Relaxed structures from a DFT study of these cases:
- HfCl4 adsorbed on a full inhibitor layer of acetic acid (bound by AcOH → C2H3O2* + H*; 3.2 per nm²) on bare C54-TiSi2(001)
- the reaction HfCl4 → HfCl3* + Cl* at a full inhibitor layer of acetic acid (bound by AcOH → C2H3O2* + H*; 3.2 per nm²) on bare C54-TiSi2(001)
- HfCl4 adsorbed on a full inhibitor layer of acetic acid (bound by AcOH → C2H3O2* + H*; 3.2 per nm²), less one molecule per cell, on bare C54-TiSi2(001)

They can include metastable forms and reference structures, such as a clean host or a free molecule. Learned potentials proposed many of the starting structures, and made any amorphous part.

A slab (C8Cl4H16HfO8Si64Ti32), relaxed in r2SCAN+rVV10 with the first 48 atoms held:
133
Lattice="12.5473 0 0 -1.763 12.492 0 0 0 25" pbc="T T F"
Si 4.962 0.254 6
Ti 2.242 0.781 6
Si 12.07 1.307 6
Si 9.447 1.816 6
Ti 6.727 2.342 6
Si 4.008 2.869 6
Si 1.384 3.377 6
Ti 11.212 3.904 6
Si 8.493 4.43 6
Si 5.869 4.939 6
Ti 3.15 5.465 6
Si 0.43 5.992 6
Si 10.354 6.5 6
Ti 7.634 7.027 6
Si 4.915 7.553 6
Si 2.292 8.062 6
Ti -0.428 8.588 6
Si 9.4 9.115 6
Si 6.776 9.623 6
Ti 4.057 10.15 6
Si 1.338 10.676 6
Si -1.286 11.184 6
Ti 8.542 11.711 6
Si 5.822 12.238 6
Ti 0 0 8.127
Si 9.828 0.527 8.127
Si 7.204 1.035 8.127
Ti 4.485 1.562 8.127
Si 1.765 2.088 8.127
Si 11.689 2.596 8.127
Ti 8.97 3.123 8.127
Si 6.25 3.65 8.127
Si 3.627 4.158 8.127
Ti 0.907 4.684 8.127
Si 10.735 5.211 8.127
Si 8.112 5.719 8.127
Ti 5.392 6.246 8.127
Si 2.673 6.773 8.127
Si 0.049 7.281 8.127
Ti 9.877 7.808 8.127
Si 7.158 8.334 8.127
Si 4.534 8.842 8.127
Ti 1.815 9.369 8.127
Si -0.905 9.896 8.127
Si 9.019 10.404 8.127
Ti 6.299 10.931 8.127
Si 3.58 11.457 8.127
Si 0.956 11.965 8.127
Si 5.422 2.622 10.238
Ti 2.688 3.14 10.248
Si -0.066 3.655 10.248
Ti 3.59 7.829 10.248
Si 5.419 9.889 10.238
Si 7.159 12.026 10.244
Ti 6.262 0.024 10.269
Si 3.532 0.517 10.306
Si 0.93 0.991 10.289
Ti 10.757 1.577 10.284
Si 8.085 2.08 10.261
Si 9.891 4.13 10.309
Ti 7.165 4.69 10.284
Si 4.444 5.28 10.322
Si 1.88 5.731 10.301
Ti 11.663 6.196 10.32
Si 8.957 6.706 10.271
Si 6.338 7.3 10.254
Si 0.847 8.364 10.29
Si 10.842 8.811 10.339
Ti 8.086 9.325 10.34
Si 2.8 10.383 10.267
Ti 0.031 10.923 10.339
Si 9.81 11.467 10.254
Si 11.158 0.183 12.337
Si 3.367 1.87 12.294
Ti 0.46 2.319 12.348
Si 7.55 3.233 12.322
Si 1.99 4.389 12.323
Si 7.557 10.895 12.286
Si 5.072 11.077 12.302
Si 5.769 1.48 12.364
Ti 4.946 3.944 12.378
Si 6.67 6.041 12.386
Si 4.301 6.829 12.439
Si 10.906 7.447 12.354
Si 3.3 9.198 12.394
Si 0.931 9.732 12.412
Si -0.833 12.061 12.415
Ti 8.508 0.853 12.499
Si 10.438 2.864 12.507
Si -0.442 4.82 12.531
Ti 9.347 5.378 12.511
Ti 1.297 7.032 12.468
Si 8.535 7.844 12.506
Ti 5.946 8.666 12.459
Ti 10.075 10.079 12.47
Ti 2.522 11.794 12.467
O 2.133 1.611 13.468
H 8.13 4.259 13.463
O 3.274 4.619 13.491
H 6.088 5.027 13.522
O -0.388 7.767 13.49
H 11.591 2.293 13.588
C 1.955 0.169 13.969
H -0.48 5.222 13.975
C 3.381 6.052 13.979
C -0.152 9.189 13.962
O -1.356 9.823 13.988
O 1.418 12.078 14.006
O 2.116 6.541 14.105
O 8.585 8.446 14.249
O 6.391 8.739 14.462
Hf 8.965 3.097 14.836
Cl 8.518 0.603 14.904
Cl 9.531 5.562 15.035
C 7.538 8.695 14.961
C 1.294 0.285 15.314
H 0.382 0.88 15.257
H 5.073 5.594 15.264
C 4.086 6.049 15.309
H 1.374 8.466 15.294
C 0.486 9.094 15.32
H 4.188 7.083 15.645
H 0.766 10.093 15.654
H -0.73 11.783 15.676
Cl 6.828 3.429 15.831
H 1.986 0.76 16.013
H 3.467 5.501 16.024
H -0.235 8.661 16.019
Cl 10.726 2.694 16.374
C 7.761 8.918 16.413
H 8.591 9.611 16.551
H 8.059 7.966 16.86
H 6.859 9.289 16.89

A slab (C8H16O8Si64Ti32), relaxed in r2SCAN+rVV10 with the first 48 atoms held:
128
Lattice="12.5473 0 0 -1.763 12.492 0 0 0 25" pbc="T T F"
Si 4.962 0.254 6
Ti 2.242 0.781 6
Si 12.07 1.307 6
Si 9.447 1.816 6
Ti 6.727 2.342 6
Si 4.008 2.869 6
Si 1.384 3.377 6
Ti 11.212 3.904 6
Si 8.493 4.43 6
Si 5.869 4.939 6
Ti 3.15 5.465 6
Si 0.43 5.992 6
Si 10.354 6.5 6
Ti 7.634 7.027 6
Si 4.915 7.553 6
Si 2.292 8.062 6
Ti -0.428 8.588 6
Si 9.4 9.115 6
Si 6.776 9.623 6
Ti 4.057 10.15 6
Si 1.338 10.676 6
Si -1.286 11.184 6
Ti 8.542 11.711 6
Si 5.822 12.238 6
Ti 0 0 8.127
Si 9.828 0.527 8.127
Si 7.204 1.035 8.127
Ti 4.485 1.562 8.127
Si 1.765 2.088 8.127
Si 11.689 2.596 8.127
Ti 8.97 3.123 8.127
Si 6.25 3.65 8.127
Si 3.627 4.158 8.127
Ti 0.907 4.684 8.127
Si 10.735 5.211 8.127
Si 8.112 5.719 8.127
Ti 5.392 6.246 8.127
Si 2.673 6.773 8.127
Si 0.049 7.281 8.127
Ti 9.877 7.808 8.127
Si 7.158 8.334 8.127
Si 4.534 8.842 8.127
Ti 1.815 9.369 8.127
Si -0.905 9.896 8.127
Si 9.019 10.404 8.127
Ti 6.299 10.931 8.127
Si 3.58 11.457 8.127
Si 0.956 11.965 8.127
Ti 10.767 1.545 10.242
Si -0.06 3.644 10.246
Si 5.404 9.891 10.242
Si 7.181 11.999 10.224
Ti 6.277 0.035 10.288
Si 3.528 0.532 10.324
Si 0.935 1.012 10.315
Si 8.054 2.11 10.252
Si 5.432 2.636 10.26
Ti 2.692 3.145 10.274
Si 9.923 4.094 10.252
Ti 7.181 4.681 10.299
Si 4.434 5.286 10.327
Si 1.854 5.73 10.315
Ti 11.654 6.205 10.3
Si 8.952 6.721 10.259
Si 6.333 7.295 10.253
Ti 3.585 7.83 10.256
Si 0.844 8.37 10.303
Si 10.85 8.825 10.332
Si 2.794 10.386 10.274
Ti 0.027 10.931 10.345
Si 9.812 11.464 10.259
Ti 8.088 9.319 10.356
Si 3.403 1.87 12.335
Si 10.88 7.451 12.347
Si 7.546 10.9 12.314
Si 5.072 11.091 12.326
Si 11.114 0.196 12.358
Ti 8.483 0.813 12.364
Si 5.862 1.537 12.418
Ti 0.379 2.333 12.398
Si 10.303 2.738 12.395
Si 7.722 3.351 12.425
Ti 4.948 3.968 12.397
Si 1.944 4.413 12.362
Si -0.593 4.796 12.419
Ti 9.405 5.353 12.395
Si 6.672 6.032 12.388
Si 4.298 6.825 12.447
Si 3.301 9.203 12.401
Si 0.921 9.728 12.42
Si -0.858 12.083 12.411
Ti 1.245 7.004 12.478
Ti 5.956 8.657 12.45
Ti 10.072 10.07 12.459
Ti 2.53 11.799 12.472
Si 8.514 7.782 12.571
O 2.121 1.623 13.479
O 3.249 4.63 13.516
O -0.419 7.741 13.511
H 11.426 2.356 13.599
H 8.248 4.363 13.628
H 6.111 4.98 13.552
H 10.938 5.259 13.657
C 1.946 0.186 13.963
C 3.368 6.062 13.991
C -0.178 9.168 13.963
O -1.384 9.802 13.996
O 1.406 12.091 14.013
O 2.108 6.564 14.12
O 8.53 8.241 14.369
O 6.36 8.747 14.476
C 7.476 8.591 15.021
H 0.36 0.872 15.247
C 1.276 0.282 15.309
H 5.054 5.585 15.27
C 4.073 6.056 15.324
H 1.351 8.451 15.298
C 0.469 9.09 15.321
H 0.764 10.092 15.632
H 4.195 7.088 15.654
H -0.745 11.775 15.658
H 1.962 0.754 16.018
H 3.447 5.52 16.042
H -0.252 8.68 16.033
C 7.648 8.803 16.486
H 8.481 9.487 16.654
H 6.735 9.19 16.929
H 7.917 7.853 16.953

A slab (C8H16O8Si64Ti32), relaxed in r2SCAN+rVV10 with the first 48 atoms held:
128
Lattice="12.5473 0 0 -1.763 12.492 0 0 0 25" pbc="T T F"
Si 4.962 0.254 6
Ti 2.242 0.781 6
Si 12.07 1.307 6
Si 9.447 1.816 6
Ti 6.727 2.342 6
Si 4.008 2.869 6
Si 1.384 3.377 6
Ti 11.212 3.904 6
Si 8.493 4.43 6
Si 5.869 4.939 6
Ti 3.15 5.465 6
Si 0.43 5.992 6
Si 10.354 6.5 6
Ti 7.634 7.027 6
Si 4.915 7.553 6
Si 2.292 8.062 6
Ti -0.428 8.588 6
Si 9.4 9.115 6
Si 6.776 9.623 6
Ti 4.057 10.15 6
Si 1.338 10.676 6
Si -1.286 11.184 6
Ti 8.542 11.711 6
Si 5.822 12.238 6
Ti 0 0 8.127
Si 9.828 0.527 8.127
Si 7.204 1.035 8.127
Ti 4.485 1.562 8.127
Si 1.765 2.088 8.127
Si 11.689 2.596 8.127
Ti 8.97 3.123 8.127
Si 6.25 3.65 8.127
Si 3.627 4.158 8.127
Ti 0.907 4.684 8.127
Si 10.735 5.211 8.127
Si 8.112 5.719 8.127
Ti 5.392 6.246 8.127
Si 2.673 6.773 8.127
Si 0.049 7.281 8.127
Ti 9.877 7.808 8.127
Si 7.158 8.334 8.127
Si 4.534 8.842 8.127
Ti 1.815 9.369 8.127
Si -0.905 9.896 8.127
Si 9.019 10.404 8.127
Ti 6.299 10.931 8.127
Si 3.58 11.457 8.127
Si 0.956 11.965 8.127
Ti 10.762 1.536 10.23
Si 8.038 2.112 10.243
Si 9.892 4.115 10.247
Si 7.179 12.002 10.229
Ti 6.27 0.038 10.274
Si 3.539 0.521 10.325
Si 0.933 0.991 10.291
Si 5.442 2.618 10.276
Ti 2.681 3.139 10.285
Si -0.051 3.636 10.255
Ti 7.16 4.704 10.271
Si 4.428 5.291 10.329
Si 1.856 5.737 10.313
Ti 11.646 6.198 10.319
Si 8.945 6.736 10.255
Si 6.324 7.314 10.26
Ti 3.585 7.833 10.257
Si 0.839 8.361 10.303
Si 10.851 8.825 10.329
Si 5.396 9.916 10.258
Si 2.795 10.391 10.269
Ti 0.037 10.919 10.338
Si 9.815 11.47 10.256
Ti 8.081 9.339 10.36
Si 3.435 1.864 12.336
Ti 0.466 2.316 12.343
Si 10.402 2.779 12.337
Si 7.586 3.379 12.348
Si 7.581 10.934 12.324
Si 5.093 11.18 12.341
Si 11.192 0.226 12.366
Ti 8.564 0.868 12.374
Ti 4.948 3.963 12.392
Si 1.947 4.432 12.37
Ti 9.379 5.371 12.378
Si 6.682 6.036 12.388
Si 10.874 7.457 12.35
Si 3.309 9.218 12.395
Si 0.919 9.713 12.416
Si -0.81 12.071 12.402
Si 5.892 1.456 12.454
Si -0.591 4.77 12.474
Si 4.318 6.837 12.454
Ti 1.24 7.005 12.49
Ti 5.958 8.694 12.464
Ti 10.085 10.075 12.454
Ti 2.514 11.777 12.48
Si 8.516 7.798 12.572
O 2.148 1.621 13.476
O 3.257 4.641 13.516
H 6.134 4.955 13.544
O -0.428 7.739 13.521
H 9.623 2.026 13.551
H 8.31 4.195 13.551
H 10.908 5.298 13.659
C 1.963 0.175 13.967
C 3.383 6.071 13.992
C -0.179 9.168 13.965
O -1.383 9.807 13.998
O 1.42 12.084 14.044
O 2.124 6.578 14.122
O 8.533 8.249 14.373
O 6.37 8.775 14.481
C 7.486 8.616 15.026
H 0.349 0.868 15.214
C 1.271 0.29 15.3
H 5.067 5.584 15.268
C 4.088 6.058 15.325
H 1.35 8.454 15.302
C 0.47 9.094 15.322
H 0.767 10.096 15.628
H 4.215 7.09 15.658
H -0.747 11.787 15.663
H 1.941 0.782 16.011
H 3.462 5.523 16.043
H -0.252 8.689 16.037
C 7.667 8.865 16.484
H 8.345 9.713 16.608
H 8.148 8.004 16.947
H 6.714 9.079 16.959

A slab (C8Cl4H16HfO8Si64Ti32), relaxed in r2SCAN+rVV10 with the first 48 atoms held:
133
Lattice="12.5473 0 0 -1.763 12.492 0 0 0 25" pbc="T T F"
Si 4.962 0.254 6
Ti 2.242 0.781 6
Si 12.07 1.307 6
Si 9.447 1.816 6
Ti 6.727 2.342 6
Si 4.008 2.869 6
Si 1.384 3.377 6
Ti 11.212 3.904 6
Si 8.493 4.43 6
Si 5.869 4.939 6
Ti 3.15 5.465 6
Si 0.43 5.992 6
Si 10.354 6.5 6
Ti 7.634 7.027 6
Si 4.915 7.553 6
Si 2.292 8.062 6
Ti -0.428 8.588 6
Si 9.4 9.115 6
Si 6.776 9.623 6
Ti 4.057 10.15 6
Si 1.338 10.676 6
Si -1.286 11.184 6
Ti 8.542 11.711 6
Si 5.822 12.238 6
Ti 0 0 8.127
Si 9.828 0.527 8.127
Si 7.204 1.035 8.127
Ti 4.485 1.562 8.127
Si 1.765 2.088 8.127
Si 11.689 2.596 8.127
Ti 8.97 3.123 8.127
Si 6.25 3.65 8.127
Si 3.627 4.158 8.127
Ti 0.907 4.684 8.127
Si 10.735 5.211 8.127
Si 8.112 5.719 8.127
Ti 5.392 6.246 8.127
Si 2.673 6.773 8.127
Si 0.049 7.281 8.127
Ti 9.877 7.808 8.127
Si 7.158 8.334 8.127
Si 4.534 8.842 8.127
Ti 1.815 9.369 8.127
Si -0.905 9.896 8.127
Si 9.019 10.404 8.127
Ti 6.299 10.931 8.127
Si 3.58 11.457 8.127
Si 0.956 11.965 8.127
Ti 6.27 0.027 10.246
Ti 10.779 1.53 10.236
Ti 3.586 7.828 10.246
Si 5.402 9.929 10.25
Si 3.537 0.541 10.28
Si 0.933 0.987 10.297
Si 8.051 2.077 10.28
Si 5.45 2.63 10.291
Ti 2.659 3.16 10.266
Si -0.058 3.636 10.25
Si 9.885 4.105 10.255
Ti 7.169 4.699 10.272
Si 1.861 5.748 10.309
Ti 11.635 6.202 10.324
Si 8.937 6.747 10.256
Si 6.319 7.308 10.255
Si 0.831 8.367 10.291
Si 10.849 8.839 10.334
Si 2.789 10.391 10.256
Ti 0.046 10.92 10.342
Si 9.805 11.471 10.261
Si 7.192 12.023 10.255
Si 4.44 5.257 10.375
Ti 8.071 9.345 10.367
Si 3.401 1.913 12.268
Ti 0.482 2.316 12.344
Si 10.427 2.78 12.341
Si 7.583 3.368 12.346
Si 7.546 10.912 12.316
Si 4.981 11.171 12.333
Si 11.265 0.217 12.366
Si 5.839 1.3 12.392
Si 1.92 4.458 12.362
Ti 9.384 5.387 12.37
Si 6.691 6.046 12.402
Si 4.31 6.83 12.443
Si 10.865 7.478 12.354
Si 3.309 9.228 12.371
Si 0.932 9.707 12.441
Ti 2.455 11.8 12.411
Ti 8.547 0.85 12.545
Ti 4.983 3.892 12.534
Si -0.6 4.766 12.476
Ti 1.206 7.021 12.48
Ti 5.928 8.696 12.454
Ti 10.133 10.124 12.469
Si -0.65 12.06 12.451
Si 8.513 7.831 12.584
O 2.182 1.674 13.515
H 8.363 4.177 13.517
O 3.199 4.679 13.509
O -0.448 7.74 13.535
H 9.679 2.114 13.564
H 6.154 5.095 13.586
H 10.907 5.302 13.658
C 2.082 0.3 14.04
C 3.357 6.09 13.978
C -0.173 9.162 13.99
O -1.365 9.823 14.024
O 2.1 6.622 14.086
O 1.657 12.327 14.251
O 8.539 8.33 14.359
O 6.356 8.743 14.441
Cl 7.782 0.695 15.015
Cl 5.106 2.892 14.991
C 7.474 8.679 14.999
Hf 5.238 0.356 15.175
H 0.329 0.762 15.171
C 1.33 0.359 15.339
H 5.049 5.707 15.289
C 4.042 6.119 15.32
H 1.36 8.443 15.323
C 0.475 9.075 15.344
H 4.094 7.16 15.642
H 0.775 10.073 15.666
Cl 3.927 10.573 15.699
H -0.537 11.85 15.757
H 1.865 0.998 16.045
H 3.444 5.548 16.034
H -0.247 8.666 16.055
C 7.627 9.056 16.429
H 7.979 10.092 16.459
H 8.377 8.436 16.914
H 6.667 9.008 16.937
Cl 4.402 0.771 17.344
